Relaxed surfaces of BaY2Pd3 (Cmcm)

Miller indices refer to the conventional cell with roughly a = 3.9 Å, b = 34.4 Å, c = 4.5 Å. A slab's termination, or an adsorbate's site, needn't be the most stable one. Unless it was free, the lattice is the bulk crystal's, which may come from another functional.

A (010) slab (2 Ba, 6 Pd and 4 Y atoms), relaxed in r2SCAN:
12
Lattice="3.9317 0 0 0 4.4864 0 0 0 29.9017" pbc="T T F"
Ba 0 1.122 7.869
Pd 1.966 3.365 9.035
Pd 1.966 1.122 10.686
Y 0 3.365 11.196
Y 1.966 1.122 13.517
Pd 0 3.365 14.078
Pd 0 1.122 15.824
Y 1.966 3.365 16.385
Y 0 1.122 18.706
Pd 1.966 3.365 19.215
Pd 1.966 1.122 20.867
Ba 0 3.365 22.033

A (010) slab with BaPdY2 beyond the crystal's formula (8 Ba, 22 Pd and 16 Y atoms), relaxed in r2SCAN:
46
Lattice="4.4864 0 0 0 7.8635 0 0 0 47.2234" pbc="T T F"
Ba 1.122 3.944 7.981
Ba 1.122 7.85 7.981
Pd 3.365 1.966 9.038
Pd 1.122 5.897 10.639
Pd 1.122 1.965 10.704
Y 3.365 3.951 11.206
Y 3.365 7.844 11.206
Y 1.122 1.966 13.514
Y 1.122 5.897 13.51
Pd 3.365 3.946 14.052
Pd 3.365 7.85 14.051
Pd 1.122 3.936 15.802
Pd 1.122 7.859 15.802
Y 3.365 1.966 16.365
Y 3.365 5.897 16.372
Y 1.122 0 18.693
Y 1.122 3.932 18.692
Pd 3.365 1.966 19.192
Pd 3.365 5.898 19.196
Pd 1.122 1.966 20.885
Pd 1.122 5.898 20.888
Ba 3.365 0 21.99
Ba 3.365 3.931 21.99
Ba 1.122 1.966 25.234
Ba 1.122 5.897 25.233
Pd 3.365 0 26.335
Pd 3.365 3.932 26.338
Pd 1.122 0 28.027
Pd 1.122 3.932 28.031
Y 3.365 1.966 28.531
Y 3.365 5.897 28.531
Y 1.122 0 30.851
Y 1.122 3.932 30.858
Pd 3.365 1.962 31.421
Pd 3.365 5.902 31.421
Pd 1.122 1.952 33.172
Pd 1.122 5.912 33.172
Y 3.365 0 33.714
Y 3.365 3.932 33.71
Y 1.122 1.947 36.017
Y 1.122 5.917 36.017
Pd 3.365 3.932 36.519
Pd 3.365 0 36.584
Pd 1.122 3.932 38.186
Ba 3.365 1.953 39.242
Ba 3.365 5.911 39.243

A (010) slab with Ba2Pd2 beyond the crystal's formula (4 Ba, 8 Pd and 4 Y atoms), relaxed in r2SCAN:
16
Lattice="3.9317 0 0 0 4.4864 0 0 0 35.9856" pbc="T T F"
Ba 0 1.122 7.437
Pd 1.966 3.365 8.589
Pd 1.966 1.122 10.249
Y 0 3.365 10.763
Y 1.966 1.122 13.09
Pd 0 3.365 13.593
Pd 0 1.122 15.299
Ba 1.966 3.365 16.382
Ba 0 1.122 19.603
Pd 1.966 3.365 20.687
Pd 1.966 1.122 22.392
Y 0 3.365 22.895
Y 1.966 1.122 25.223
Pd 0 3.365 25.737
Pd 0 1.122 27.396
Ba 1.966 3.365 28.549
